Relaxed structures from a DFT study of Ta(NtBu)(NEt2)3 adsorbed on Ru(0001), with a full layer of H in fcc hollows

They can include metastable forms and reference structures, such as a clean host or a free molecule. Learned potentials proposed many of the starting structures, and made any amorphous part.

A slab (C16H64N4Ru100Ta), relaxed in r2SCAN+rVV10 with the first 50 atoms held:
185
Lattice="13.485 0 0 -6.7425 11.6784 0 0 0 31" pbc="T T F"
Ru 0 1.557 5
Ru 2.697 1.557 5
Ru 5.394 1.557 5
Ru 8.091 1.557 5
Ru 10.788 1.557 5
Ru -1.349 3.893 5
Ru 1.349 3.893 5
Ru 4.045 3.893 5
Ru 6.742 3.893 5
Ru 9.44 3.893 5
Ru -2.697 6.229 5
Ru 0 6.229 5
Ru 2.697 6.229 5
Ru 5.394 6.229 5
Ru 8.091 6.229 5
Ru -4.045 8.564 5
Ru -1.349 8.564 5
Ru 1.349 8.564 5
Ru 4.045 8.564 5
Ru 6.742 8.564 5
Ru -5.394 10.9 5
Ru -2.697 10.9 5
Ru 0 10.9 5
Ru 2.697 10.9 5
Ru 5.394 10.9 5
Ru 1.349 0.779 7.126
Ru 4.045 0.779 7.126
Ru 6.742 0.779 7.126
Ru 9.44 0.779 7.126
Ru 12.136 0.779 7.126
Ru 0 3.114 7.126
Ru 2.697 3.114 7.126
Ru 5.394 3.114 7.126
Ru 8.091 3.114 7.126
Ru 10.788 3.114 7.126
Ru -1.349 5.45 7.126
Ru 1.349 5.45 7.126
Ru 4.045 5.45 7.126
Ru 6.742 5.45 7.126
Ru 9.44 5.45 7.126
Ru -2.697 7.786 7.126
Ru 0 7.786 7.126
Ru 2.697 7.786 7.126
Ru 5.394 7.786 7.126
Ru 8.091 7.786 7.126
Ru -4.045 10.121 7.126
Ru -1.349 10.121 7.126
Ru 1.349 10.121 7.126
Ru 4.045 10.121 7.126
Ru 6.742 10.121 7.126
Ru 0.002 1.555 9.235
Ru 2.7 1.556 9.232
Ru 5.397 1.556 9.235
Ru 8.094 1.556 9.234
Ru 10.791 1.555 9.235
Ru -1.346 3.891 9.235
Ru 1.351 3.892 9.237
Ru 4.049 3.891 9.235
Ru 6.745 3.892 9.236
Ru 9.442 3.891 9.233
Ru -2.694 6.227 9.232
Ru 0.003 6.227 9.235
Ru 2.7 6.227 9.238
Ru 5.396 6.227 9.233
Ru 8.093 6.227 9.235
Ru -4.043 8.562 9.235
Ru -1.346 8.563 9.233
Ru 1.352 8.563 9.236
Ru 4.049 8.562 9.234
Ru 6.745 8.562 9.233
Ru -5.391 10.898 9.236
Ru -2.694 10.898 9.236
Ru 0.003 10.898 9.236
Ru 2.7 10.898 9.236
Ru 5.396 10.899 9.237
Ru 1.351 0.781 11.341
Ru 4.046 0.779 11.347
Ru 6.744 0.779 11.347
Ru 9.439 0.779 11.348
Ru 12.137 0.779 11.348
Ru 2.697 3.111 11.345
Ru 5.396 3.114 11.348
Ru 8.091 3.113 11.345
Ru 10.789 3.114 11.345
Ru -1.349 5.449 11.345
Ru 6.743 5.449 11.348
Ru 4.049 5.451 11.347
Ru 9.439 5.45 11.341
Ru -2.696 7.786 11.345
Ru -0.002 7.787 11.346
Ru 2.699 7.786 11.348
Ru 5.394 7.785 11.347
Ru 8.092 7.786 11.348
Ru -4.045 10.12 11.348
Ru -1.348 10.12 11.347
Ru 1.349 10.121 11.348
Ru 4.046 10.121 11.349
Ru 6.743 10.118 11.347
Ru -0.001 3.114 11.35
Ru 1.349 5.449 11.352
H 5.391 0.001 12.38
H 8.091 0.002 12.382
H 4.047 2.332 12.38
H 6.742 2.337 12.383
H 9.442 2.329 12.378
H -1.347 2.354 12.377
H 1.342 2.351 12.379
H -2.693 4.67 12.37
H -0.025 4.655 12.371
H 2.712 4.663 12.363
H 5.395 4.671 12.383
H 8.086 4.676 12.373
H -1.34 7.006 12.38
H 1.345 7.032 12.366
H 4.04 7.004 12.386
H 6.743 7.006 12.381
H 9.434 7.011 12.372
H -5.395 9.344 12.384
H -2.699 9.342 12.383
H -0.001 9.342 12.382
H 2.697 9.343 12.384
H 5.395 9.348 12.385
H -6.738 11.668 12.36
H -4.036 11.675 12.374
H 4.031 11.673 12.376
H 1.368 5.397 14.084
H 12.338 0.801 14.205
H 9.593 3.858 14.375
H -2.687 6.123 14.386
H 1.572 1.165 14.479
H -5.965 11.273 14.602
H 2.875 3.094 14.688
H 3.503 4.741 14.66
H -0.161 5.841 14.815
H 1.33 7.776 14.778
H 11.082 1.695 15.041
C 0.894 5.684 15.045
H 3.834 10.969 15.071
C 1.348 0.34 15.159
C 11.897 0.985 15.199
H 8.238 4.613 15.233
C 3.294 3.889 15.31
H 9.446 6.844 15.273
C 9.197 4.102 15.362
C -3.092 6.308 15.382
C 1.524 6.992 15.514
H -4.454 11.555 15.464
H 2.607 6.913 15.629
H 4.247 3.543 15.718
C 4.608 11.349 15.742
H 5.381 10.581 15.815
H 9.025 3.168 15.904
H -2.389 6.947 15.924
N 0.98 4.584 15.987
N -0.611 1.634 16.06
C 10.194 4.982 16.125
N -2.034 4.294 16.208
C 0.577 0.842 16.372
C 2.332 4.262 16.434
H 1.098 7.306 16.47
Ta -0.535 3.496 16.738
H 4.169 11.491 16.732
H 1.248 1.462 16.987
H 2.752 5.101 17.008
H -6.435 11.669 17.014
H 2.268 3.431 17.148
C 9.655 5.256 17.536
H 8.676 5.739 17.491
H -0.74 6.096 18.022
H 9.559 4.319 18.088
H -3.147 5.909 18.083
H 0.863 5.885 18.733
N -0.426 3.453 18.753
H -0.155 1.383 18.865
H 10.87 1.783 18.992
C -0.204 5.912 18.958
C -0.552 2.194 19.481
C -0.655 4.614 19.604
H -0.399 6.755 19.623
C 11.502 1.845 19.881
H -1.716 4.7 19.88
H 11.469 0.882 20.396
H 0.081 2.239 20.38
H 11.076 2.595 20.549
H -0.102 4.47 20.545

A slab (C16H64N4Ru100Ta), relaxed in r2SCAN+rVV10 with the first 50 atoms held:
185
Lattice="13.485 0 0 -6.7425 11.6784 0 0 0 31" pbc="T T F"
Ru 0 1.557 5
Ru 2.697 1.557 5
Ru 5.394 1.557 5
Ru 8.091 1.557 5
Ru 10.788 1.557 5
Ru -1.349 3.893 5
Ru 1.349 3.893 5
Ru 4.045 3.893 5
Ru 6.742 3.893 5
Ru 9.44 3.893 5
Ru -2.697 6.229 5
Ru 0 6.229 5
Ru 2.697 6.229 5
Ru 5.394 6.229 5
Ru 8.091 6.229 5
Ru -4.045 8.564 5
Ru -1.349 8.564 5
Ru 1.349 8.564 5
Ru 4.045 8.564 5
Ru 6.742 8.564 5
Ru -5.394 10.9 5
Ru -2.697 10.9 5
Ru 0 10.9 5
Ru 2.697 10.9 5
Ru 5.394 10.9 5
Ru 1.349 0.779 7.126
Ru 4.045 0.779 7.126
Ru 6.742 0.779 7.126
Ru 9.44 0.779 7.126
Ru 12.136 0.779 7.126
Ru 0 3.114 7.126
Ru 2.697 3.114 7.126
Ru 5.394 3.114 7.126
Ru 8.091 3.114 7.126
Ru 10.788 3.114 7.126
Ru -1.349 5.45 7.126
Ru 1.349 5.45 7.126
Ru 4.045 5.45 7.126
Ru 6.742 5.45 7.126
Ru 9.44 5.45 7.126
Ru -2.697 7.786 7.126
Ru 0 7.786 7.126
Ru 2.697 7.786 7.126
Ru 5.394 7.786 7.126
Ru 8.091 7.786 7.126
Ru -4.045 10.121 7.126
Ru -1.349 10.121 7.126
Ru 1.349 10.121 7.126
Ru 4.045 10.121 7.126
Ru 6.742 10.121 7.126
Ru 0.003 1.555 9.234
Ru 2.7 1.555 9.234
Ru 5.396 1.555 9.234
Ru 8.094 1.556 9.236
Ru 10.791 1.556 9.233
Ru -1.346 3.891 9.236
Ru 1.351 3.891 9.237
Ru 4.048 3.891 9.235
Ru 6.746 3.891 9.236
Ru 9.443 3.891 9.236
Ru -2.694 6.228 9.233
Ru 0.004 6.226 9.234
Ru 2.699 6.226 9.235
Ru 5.397 6.227 9.233
Ru 8.093 6.227 9.235
Ru -4.043 8.563 9.235
Ru -1.345 8.562 9.234
Ru 1.351 8.563 9.236
Ru 4.049 8.563 9.236
Ru 6.746 8.563 9.233
Ru -5.392 10.899 9.233
Ru -2.694 10.899 9.233
Ru 0.003 10.899 9.234
Ru 2.699 10.898 9.238
Ru 5.397 10.898 9.235
Ru 1.349 0.778 11.347
Ru 4.046 0.777 11.347
Ru 6.742 0.78 11.346
Ru 9.44 0.781 11.348
Ru 12.138 0.779 11.347
Ru -0.001 3.113 11.348
Ru 2.699 3.112 11.347
Ru 5.394 3.114 11.347
Ru 8.092 3.114 11.348
Ru 10.788 3.114 11.348
Ru 4.048 5.447 11.341
Ru -1.348 5.45 11.346
Ru 1.349 5.452 11.349
Ru 6.744 5.451 11.348
Ru 9.439 5.451 11.345
Ru -2.696 7.783 11.342
Ru 0 7.783 11.35
Ru 2.694 7.787 11.347
Ru 5.397 7.787 11.345
Ru 8.092 7.785 11.348
Ru -4.048 10.124 11.344
Ru -1.349 10.123 11.342
Ru 4.047 10.12 11.347
Ru 6.744 10.121 11.348
Ru 1.349 10.122 11.352
H 2.696 0.001 12.382
H 8.096 0.025 12.372
H 10.785 0.004 12.377
H 13.483 0 12.382
H -1.348 2.336 12.383
H 1.349 2.339 12.379
H 4.044 2.336 12.384
H 6.74 2.337 12.381
H 9.44 2.335 12.384
H -0.018 4.663 12.373
H 2.707 4.661 12.367
H 5.399 4.671 12.379
H 8.09 4.674 12.382
H 10.787 4.669 12.375
H -1.34 7.008 12.379
H 1.35 7.024 12.389
H 4.048 7.013 12.356
H 6.741 7.007 12.383
H 9.435 7.01 12.379
H -5.392 9.342 12.382
H -0.03 9.327 12.363
H 2.708 9.33 12.375
H 5.397 9.341 12.381
H -2.698 9.357 12.356
H -1.347 11.671 12.382
H 1.268 10.196 14.094
H 1.516 5.225 14.205
H -2.307 6.12 14.448
H -2.51 8.661 14.402
H 3.811 5.259 14.54
H 3.583 7.007 14.56
H 6.656 0.507 14.687
H 3.35 10.903 14.69
H 3.823 9.207 14.783
H -0.264 9.754 14.821
H 0.968 2.912 14.928
C 0.7 10.214 15.045
H 0.024 5.165 15.123
C 1.104 5.04 15.212
C 3.89 6.152 15.164
H -4.069 8.558 15.237
H 9.612 6.027 15.27
C -2.794 6.126 15.424
H 4.941 6.275 15.436
C -2.987 8.625 15.383
C 3.674 10.114 15.372
C 0.495 11.668 15.454
H 8.181 0.528 15.566
H 2.511 3.417 15.608
C 1.436 3.612 15.624
H 4.636 10.415 15.792
H -2.76 9.557 15.908
H -2.441 5.261 15.99
N 1.363 9.381 16.032
N 1.579 6.061 16.132
C -2.458 7.423 16.171
N -1.032 7.532 16.29
H 6.69 0.052 16.398
C 3.015 6.048 16.404
C 2.657 9.884 16.486
H 1.063 3.402 16.629
Ta 0.66 7.672 16.824
H 3.284 5.151 16.98
H 2.522 10.82 17.048
H 3.243 6.895 17.072
H 3.067 9.17 17.211
H -4.181 7.27 17.496
C -3.096 7.391 17.566
H -2.688 6.56 18.145
H -2.885 8.32 18.101
H -0.897 9.75 18.103
N 0.798 7.703 18.837
H 0.579 10.444 18.784
H 2.136 6.101 18.946
C -0.333 9.897 19.029
H -0.145 5.111 19.079
C 1.369 6.573 19.565
C -0.007 8.568 19.69
H -0.941 10.513 19.694
C 0.349 5.511 19.968
H -0.945 8.075 19.983
H 0.839 4.687 20.491
H 1.881 6.951 20.462
H -0.417 5.918 20.629
H 0.548 8.755 20.622

A slab (C16H64N4Ru100Ta), relaxed in r2SCAN+rVV10 with the first 50 atoms held:
185
Lattice="13.485 0 0 -6.7425 11.6784 0 0 0 31" pbc="T T F"
Ru 0 1.557 5
Ru 2.697 1.557 5
Ru 5.394 1.557 5
Ru 8.091 1.557 5
Ru 10.788 1.557 5
Ru -1.349 3.893 5
Ru 1.349 3.893 5
Ru 4.045 3.893 5
Ru 6.742 3.893 5
Ru 9.44 3.893 5
Ru -2.697 6.229 5
Ru 0 6.229 5
Ru 2.697 6.229 5
Ru 5.394 6.229 5
Ru 8.091 6.229 5
Ru -4.045 8.564 5
Ru -1.349 8.564 5
Ru 1.349 8.564 5
Ru 4.045 8.564 5
Ru 6.742 8.564 5
Ru -5.394 10.9 5
Ru -2.697 10.9 5
Ru 0 10.9 5
Ru 2.697 10.9 5
Ru 5.394 10.9 5
Ru 1.349 0.779 7.126
Ru 4.045 0.779 7.126
Ru 6.742 0.779 7.126
Ru 9.44 0.779 7.126
Ru 12.136 0.779 7.126
Ru 0 3.114 7.126
Ru 2.697 3.114 7.126
Ru 5.394 3.114 7.126
Ru 8.091 3.114 7.126
Ru 10.788 3.114 7.126
Ru -1.349 5.45 7.126
Ru 1.349 5.45 7.126
Ru 4.045 5.45 7.126
Ru 6.742 5.45 7.126
Ru 9.44 5.45 7.126
Ru -2.697 7.786 7.126
Ru 0 7.786 7.126
Ru 2.697 7.786 7.126
Ru 5.394 7.786 7.126
Ru 8.091 7.786 7.126
Ru -4.045 10.121 7.126
Ru -1.349 10.121 7.126
Ru 1.349 10.121 7.126
Ru 4.045 10.121 7.126
Ru 6.742 10.121 7.126
Ru 0.003 1.555 9.234
Ru 2.7 1.555 9.235
Ru 5.396 1.555 9.233
Ru 8.093 1.555 9.234
Ru 10.791 1.556 9.236
Ru -1.346 3.891 9.236
Ru 1.351 3.891 9.235
Ru 4.049 3.891 9.237
Ru 6.746 3.891 9.236
Ru 9.442 3.891 9.236
Ru -2.694 6.227 9.236
Ru 0.002 6.228 9.232
Ru 2.7 6.226 9.235
Ru 5.396 6.227 9.235
Ru 8.094 6.227 9.231
Ru -4.042 8.563 9.235
Ru -1.346 8.563 9.235
Ru 1.351 8.562 9.235
Ru 4.048 8.563 9.236
Ru 6.744 8.562 9.234
Ru -5.391 10.899 9.234
Ru -2.693 10.899 9.233
Ru 0.003 10.899 9.234
Ru 2.701 10.898 9.237
Ru 5.397 10.899 9.233
Ru 1.348 0.778 11.348
Ru 4.046 0.779 11.347
Ru 6.742 0.778 11.347
Ru 9.439 0.78 11.348
Ru 12.138 0.779 11.347
Ru 0 3.114 11.348
Ru 2.696 3.111 11.347
Ru 5.396 3.112 11.346
Ru 8.091 3.115 11.348
Ru 10.788 3.114 11.348
Ru 6.745 5.449 11.345
Ru -1.349 5.45 11.348
Ru 1.346 5.45 11.343
Ru 4.045 5.451 11.349
Ru 9.44 5.451 11.346
Ru -2.698 7.785 11.349
Ru -0.001 7.785 11.346
Ru 2.699 7.783 11.347
Ru 8.092 7.783 11.34
Ru -4.042 10.123 11.344
Ru -1.349 10.121 11.347
Ru 1.347 10.123 11.342
Ru 6.742 10.123 11.344
Ru 5.394 7.785 11.351
Ru 4.047 10.122 11.351
H 2.696 0 12.382
H 5.394 0 12.382
H 8.093 0.006 12.379
H 10.784 0.018 12.373
H -1.348 2.336 12.382
H 1.35 2.337 12.384
H 4.041 2.34 12.381
H 6.742 2.333 12.381
H 9.438 2.336 12.384
H -2.698 4.674 12.382
H -0.004 4.672 12.38
H 2.679 4.658 12.363
H 5.418 4.661 12.364
H 8.09 4.671 12.38
H -4.044 7.01 12.38
H -1.349 7.008 12.384
H 1.35 7.012 12.374
H 4.044 7.029 12.387
H 6.73 7.007 12.375
H -2.699 9.343 12.383
H -0.007 9.34 12.376
H 2.693 9.333 12.359
H 5.415 9.331 12.376
H -5.39 9.353 12.354
H 6.738 11.674 12.386
H 3.891 5.184 14.116
H 3.97 10.133 14.171
H 7.489 8.817 14.429
H 7.55 6.283 14.489
H 1.679 10.307 14.495
H 1.69 8.545 14.556
H 5.213 3.165 14.711
H 1.792 4.529 14.699
H 1.436 6.256 14.721
H 5.438 5.592 14.824
H 11.49 0.699 14.889
H -4.331 8.806 15.032
C 4.467 5.155 15.058
C 1.499 9.447 15.142
H 5.456 10.048 15.096
H 9.161 6.266 15.213
C 4.392 10.275 15.184
C 1.506 5.362 15.344
C 8.103 8.821 15.332
C 8.092 6.318 15.436
H 0.444 9.462 15.427
C 4.648 3.701 15.478
C 10.947 0.055 15.585
H 9.899 0.36 15.558
H 3.695 3.183 15.603
H 0.515 5.143 15.747
H -5.578 9.748 15.877
H 7.813 5.442 16.027
N 3.83 6.004 16.048
N 3.814 9.308 16.099
C 7.756 7.606 16.197
H 5.201 3.64 16.418
C 2.392 9.482 16.376
C 2.507 5.564 16.478
N 6.351 7.633 16.5
H 11.333 0.231 16.592
Ta 4.621 7.65 16.882
H 2.218 10.414 16.932
H 2.584 4.638 17.065
H 2.075 8.678 17.058
H 2.104 6.314 17.172
H -3.848 7.646 17.281
C 8.566 7.653 17.498
H 8.333 6.788 18.123
H 8.332 8.561 18.057
H 2.371 7.572 18.865
N 4.474 7.594 18.877
H 6.057 5.349 19.016
H 3.065 9.92 19.326
H 6.486 7.753 19.42
C 3.197 7.778 19.557
C 5.571 7.297 19.798
C 5.784 5.798 19.974
C 3.021 9.181 20.128
H 4.873 5.309 20.328
H 3.095 7.03 20.356
H 2.062 9.278 20.642
H 6.581 5.595 20.693
H 5.365 7.758 20.773
H 3.812 9.416 20.842

A slab (C16H64N4Ru100Ta), relaxed in r2SCAN+rVV10 with the first 50 atoms held:
185
Lattice="13.485 0 0 -6.7425 11.6784 0 0 0 31" pbc="T T F"
Ru 0 1.557 5
Ru 2.697 1.557 5
Ru 5.394 1.557 5
Ru 8.091 1.557 5
Ru 10.788 1.557 5
Ru -1.349 3.893 5
Ru 1.349 3.893 5
Ru 4.045 3.893 5
Ru 6.742 3.893 5
Ru 9.44 3.893 5
Ru -2.697 6.229 5
Ru 0 6.229 5
Ru 2.697 6.229 5
Ru 5.394 6.229 5
Ru 8.091 6.229 5
Ru -4.045 8.564 5
Ru -1.349 8.564 5
Ru 1.349 8.564 5
Ru 4.045 8.564 5
Ru 6.742 8.564 5
Ru -5.394 10.9 5
Ru -2.697 10.9 5
Ru 0 10.9 5
Ru 2.697 10.9 5
Ru 5.394 10.9 5
Ru 1.349 0.779 7.126
Ru 4.045 0.779 7.126
Ru 6.742 0.779 7.126
Ru 9.44 0.779 7.126
Ru 12.136 0.779 7.126
Ru 0 3.114 7.126
Ru 2.697 3.114 7.126
Ru 5.394 3.114 7.126
Ru 8.091 3.114 7.126
Ru 10.788 3.114 7.126
Ru -1.349 5.45 7.126
Ru 1.349 5.45 7.126
Ru 4.045 5.45 7.126
Ru 6.742 5.45 7.126
Ru 9.44 5.45 7.126
Ru -2.697 7.786 7.126
Ru 0 7.786 7.126
Ru 2.697 7.786 7.126
Ru 5.394 7.786 7.126
Ru 8.091 7.786 7.126
Ru -4.045 10.121 7.126
Ru -1.349 10.121 7.126
Ru 1.349 10.121 7.126
Ru 4.045 10.121 7.126
Ru 6.742 10.121 7.126
Ru 0.002 1.556 9.233
Ru 2.7 1.556 9.235
Ru 5.396 1.555 9.231
Ru 8.094 1.556 9.236
Ru 10.791 1.556 9.233
Ru -1.346 3.891 9.234
Ru 1.351 3.891 9.235
Ru 4.048 3.892 9.236
Ru 6.746 3.891 9.236
Ru 9.442 3.891 9.234
Ru -2.694 6.227 9.236
Ru 0.004 6.227 9.234
Ru 2.7 6.227 9.233
Ru 5.397 6.227 9.236
Ru 8.093 6.227 9.236
Ru -4.043 8.562 9.233
Ru -1.346 8.563 9.237
Ru 1.352 8.564 9.236
Ru 4.049 8.562 9.235
Ru 6.745 8.563 9.234
Ru -5.392 10.898 9.234
Ru -2.693 10.898 9.234
Ru 0.003 10.898 9.236
Ru 2.7 10.899 9.237
Ru 5.397 10.899 9.234
Ru 1.346 0.78 11.343
Ru 4.048 0.78 11.341
Ru 6.741 0.78 11.345
Ru 9.442 0.781 11.345
Ru 12.137 0.778 11.347
Ru 0.001 3.113 11.347
Ru 2.698 3.113 11.349
Ru 5.394 3.114 11.346
Ru 8.091 3.114 11.348
Ru 10.789 3.114 11.347
Ru -1.349 5.447 11.342
Ru 1.35 5.449 11.346
Ru 4.046 5.449 11.348
Ru 6.743 5.449 11.348
Ru 9.439 5.449 11.348
Ru -2.698 7.787 11.349
Ru 0.002 7.789 11.347
Ru 2.698 7.783 11.345
Ru 5.395 7.785 11.348
Ru 8.091 7.786 11.348
Ru -4.046 10.118 11.344
Ru 4.049 10.121 11.347
Ru 6.744 10.121 11.348
Ru -1.348 10.121 11.352
Ru 1.348 10.119 11.35
H 0 0.001 12.381
H 8.086 0.031 12.36
H -1.35 2.337 12.382
H 1.349 2.335 12.383
H 4.04 2.338 12.379
H 6.744 2.336 12.379
H 9.441 2.339 12.381
H 0.005 4.669 12.376
H 2.695 4.672 12.383
H 5.391 4.671 12.382
H 8.091 4.672 12.384
H 10.783 4.672 12.38
H -1.341 7.009 12.357
H 1.346 7.009 12.376
H 4.046 7.005 12.381
H 6.743 7.009 12.382
H 9.425 6.998 12.374
H -5.39 9.343 12.386
H -0.019 9.331 12.387
H 2.719 9.334 12.364
H 5.392 9.345 12.383
H -2.699 9.364 12.377
H -4.056 11.676 12.352
H -1.342 11.671 12.379
H 4.044 11.673 12.38
H 1.647 10.17 14.086
H -2.653 7.684 14.208
H -3.433 11.605 14.418
H 5.495 1.241 14.466
H -1.544 5.673 14.526
H -0.1 6.685 14.502
H 9.453 0.676 14.626
H 3.283 8.699 14.705
H 2.007 7.487 14.824
H 0.514 11.308 14.784
H 8.546 7.1 14.972
C 1.389 10.7 15.023
C -0.703 6.024 15.128
H -3.379 8.988 15.129
H 2.536 1.33 15.177
C -2.988 7.973 15.22
H 4.738 2.583 15.336
C 3.057 0.388 15.374
H -0.101 5.153 15.395
C 2.741 8.055 15.401
C 2.555 11.605 15.406
C 5.239 1.618 15.458
H 3.491 11.053 15.519
H 9.718 5.981 15.657
C 9.391 7.023 15.659
H 3.46 7.355 15.831
H -4.363 11.395 15.909
H 6.165 1.773 16.016
N 0.993 9.743 16.038
N -1.847 8.03 16.119
C 4.335 0.617 16.187
H 9.088 0.447 16.344
N -1.718 11.044 16.321
C -1.176 6.757 16.375
C 2.063 8.864 16.503
H 9.043 7.272 16.665
Ta -0.844 9.582 16.835
H -1.824 6.098 16.971
H -0.303 6.956 17.018
H 2.825 9.449 17.04
H 1.644 8.181 17.252
H 3.403 2.093 17.488
C 3.971 1.163 17.574
H 7.007 0.251 18.125
H 3.367 0.433 18.116
H 4.874 1.362 18.154
N -0.738 9.467 18.845
H 1.564 10.974 18.845
H -1.459 7.507 18.931
C 0.64 11.512 19.063
H -3.437 9.004 19.208
C -1.398 8.389 19.574
H 7.614 0.668 19.728
C -0.385 10.592 19.704
H -1.275 11.178 19.974
C -2.805 8.735 20.057
H -0.774 8.105 20.435
H -3.256 7.882 20.568
H 0.024 10.197 20.645
H -2.796 9.574 20.753

A slab (C16H64N4Ru100Ta), relaxed in r2SCAN+rVV10 with the first 50 atoms held:
185
Lattice="13.485 0 0 -6.7425 11.6784 0 0 0 31" pbc="T T F"
Ru 0 1.557 5
Ru 2.697 1.557 5
Ru 5.394 1.557 5
Ru 8.091 1.557 5
Ru 10.788 1.557 5
Ru -1.349 3.893 5
Ru 1.349 3.893 5
Ru 4.045 3.893 5
Ru 6.742 3.893 5
Ru 9.44 3.893 5
Ru -2.697 6.229 5
Ru 0 6.229 5
Ru 2.697 6.229 5
Ru 5.394 6.229 5
Ru 8.091 6.229 5
Ru -4.045 8.564 5
Ru -1.349 8.564 5
Ru 1.349 8.564 5
Ru 4.045 8.564 5
Ru 6.742 8.564 5
Ru -5.394 10.9 5
Ru -2.697 10.9 5
Ru 0 10.9 5
Ru 2.697 10.9 5
Ru 5.394 10.9 5
Ru 1.349 0.779 7.126
Ru 4.045 0.779 7.126
Ru 6.742 0.779 7.126
Ru 9.44 0.779 7.126
Ru 12.136 0.779 7.126
Ru 0 3.114 7.126
Ru 2.697 3.114 7.126
Ru 5.394 3.114 7.126
Ru 8.091 3.114 7.126
Ru 10.788 3.114 7.126
Ru -1.349 5.45 7.126
Ru 1.349 5.45 7.126
Ru 4.045 5.45 7.126
Ru 6.742 5.45 7.126
Ru 9.44 5.45 7.126
Ru -2.697 7.786 7.126
Ru 0 7.786 7.126
Ru 2.697 7.786 7.126
Ru 5.394 7.786 7.126
Ru 8.091 7.786 7.126
Ru -4.045 10.121 7.126
Ru -1.349 10.121 7.126
Ru 1.349 10.121 7.126
Ru 4.045 10.121 7.126
Ru 6.742 10.121 7.126
Ru 0.002 1.557 9.23
Ru 2.696 1.555 9.235
Ru 5.395 1.555 9.235
Ru 8.096 1.555 9.237
Ru 10.793 1.554 9.241
Ru -1.347 3.892 9.235
Ru 1.352 3.893 9.235
Ru 4.049 3.891 9.236
Ru 6.745 3.891 9.237
Ru 9.444 3.89 9.237
Ru -2.694 6.227 9.236
Ru 0.002 6.227 9.237
Ru 2.7 6.228 9.237
Ru 5.396 6.228 9.238
Ru 8.094 6.227 9.238
Ru -4.043 8.562 9.237
Ru -1.346 8.562 9.235
Ru 1.352 8.562 9.238
Ru 4.048 8.562 9.236
Ru 6.744 8.565 9.24
Ru -5.388 10.897 9.228
Ru -2.694 10.898 9.23
Ru 0.004 10.898 9.233
Ru 2.7 10.899 9.237
Ru 5.393 10.897 9.228
Ru 1.324 0.766 11.317
Ru 6.752 0.779 11.341
Ru 12.161 0.763 11.319
Ru 0.001 3.095 11.346
Ru 2.694 3.117 11.343
Ru 5.399 3.118 11.345
Ru 8.095 3.114 11.348
Ru -1.348 5.449 11.349
Ru 1.349 5.449 11.348
Ru 6.744 5.449 11.349
Ru -2.694 7.782 11.349
Ru 2.698 7.785 11.348
Ru 8.089 7.781 11.344
Ru -4.065 10.132 11.349
Ru -1.346 10.112 11.34
Ru 1.349 10.121 11.349
Ru 6.74 10.148 11.316
Ru 4.041 0.781 11.352
Ru 9.44 0.782 11.352
Ru 10.785 3.114 11.351
Ru 9.442 5.449 11.35
Ru 4.045 5.452 11.35
Ru 0 7.786 11.352
Ru 5.396 7.783 11.351
Ru 4.066 10.132 11.351
H 5.372 0.003 12.343
H -1.336 2.323 12.368
H 1.33 2.323 12.377
H 4.049 2.316 12.367
H 6.747 2.334 12.379
H 9.445 2.336 12.392
H -2.694 4.669 12.387
H -0.001 4.667 12.374
H 2.692 4.674 12.381
H 5.39 4.668 12.388
H 8.094 4.673 12.386
H -4.037 7.009 12.381
H -1.348 7.008 12.387
H 1.343 7.008 12.385
H 4.047 7.009 12.388
H 6.737 7.008 12.384
H -2.701 9.344 12.367
H -0.003 9.344 12.389
H 2.703 9.349 12.375
H -5.398 9.369 12.365
H 5.401 9.362 12.379
H -4.051 11.676 12.392
H 1.348 11.676 12.388
H 4.066 11.672 12.38
H -0.132 0.594 13.995
H 4.079 0.864 14.036
H 2.945 3.088 14.315
H 8.046 7.782 14.32
H 6.347 0.453 14.352
H -4.223 9.896 14.423
H -6.025 10.83 14.443
H 5.451 2.643 14.477
H 0.466 3.219 14.749
H 5.112 10.409 14.742
H -1.415 10.736 14.657
H -1.112 2.441 14.81
H -3.149 8.617 14.874
C -6.625 11.645 14.862
N 4.399 0.903 15.021
C 5.623 0.031 15.057
C 3.515 3.222 15.237
C -4.042 9.15 15.221
C 4.743 2.341 15.258
H 3.814 4.271 15.283
C 8.257 8.204 15.304
C -0.314 2.863 15.424
C 5.587 11.073 15.467
H 11.609 0.177 15.712
H 7.363 8.724 15.655
N 0.949 0.734 15.798
H -0.728 3.723 15.955
H 8.463 7.374 15.982
H 2.863 3.02 16.09
H 5.244 2.397 16.224
Ta 2.756 0.116 16.291
C 0.239 1.857 16.425
H 5.804 10.505 16.375
H 0.338 10.872 16.355
C -0.502 11.564 16.431
N -3.75 9.864 16.471
H -2.452 7.343 16.588
H 6.629 0.83 16.812
H -1.356 8.661 17.01
H -0.576 1.47 17.05
H 0.938 2.353 17.099
H -1.21 11.164 17.16
C -2.226 8.094 17.346
C -3.411 9.015 17.609
N 3.105 0.794 17.883
H -4.283 8.416 17.897
H -1.958 7.567 18.264
H 4.188 3.186 18.439
H -3.191 9.68 18.446
H 2.433 3.3 18.635
C 3.347 2.897 19.073
H 5.419 1.11 19.222
C 3.265 1.37 19.19
H 1.136 1.345 19.591
C 4.553 0.836 19.827
H -2.224 11.426 19.903
C 2.056 0.978 20.047
H 3.486 3.349 20.057
H -4.754 11.57 20.128
H 4.686 1.249 20.829
H 2.143 1.4 21.051
